Relaxed crystal structures

LiCa3Si2N5 (C2/c), relaxed in r2SCAN:
{"group": "C2/c", "cell": {"a": 5.144, "b": 20.377, "c": 10.343, "beta": 91.19}, "sites": [["Li", "4e", 0, 0.1274, 0.25], ["Li", "4e", 0, 0.656, 0.25], ["Ca", "8f", 0.2456, 0.2851, 0.1455], ["Ca", "8f", 0.246, 0.0899, 0.6441], ["Ca", "8f", 0.2488, 0.4811, 0.632], ["Si", "8f", 0.1902, 0.1966, 0.452], ["Si", "8f", 0.2029, 0.3952, 0.9618], ["N", "8f", 0.1265, 0.3717, 0.5771], ["N", "8f", 0.1282, 0.1763, 0.088], ["N", "8f", 0.2281, 0.2259, 0.6163], ["N", "8f", 0.2335, 0.033, 0.1223], ["N", "8f", 0.2354, 0.4021, 0.13]]}

NaCa3Si2N5 (C2/c), relaxed in r2SCAN:
{"group": "C2/c", "cell": {"a": 5.138, "b": 20.57, "c": 10.667, "beta": 91.32}, "sites": [["Na", "4e", 0, 0.1193, 0.25], ["Na", "4e", 0, 0.6718, 0.25], ["Ca", "8f", 0.2356, 0.2862, 0.1435], ["Ca", "8f", 0.2426, 0.0863, 0.648], ["Ca", "8f", 0.2434, 0.4816, 0.6221], ["Si", "8f", 0.1828, 0.1957, 0.4629], ["Si", "8f", 0.1957, 0.3947, 0.9705], ["N", "8f", 0.138, 0.3734, 0.5598], ["N", "8f", 0.1395, 0.1778, 0.0729], ["N", "8f", 0.226, 0.2311, 0.6174], ["N", "8f", 0.2386, 0.0343, 0.1139], ["N", "8f", 0.2363, 0.4036, 0.1336]]}
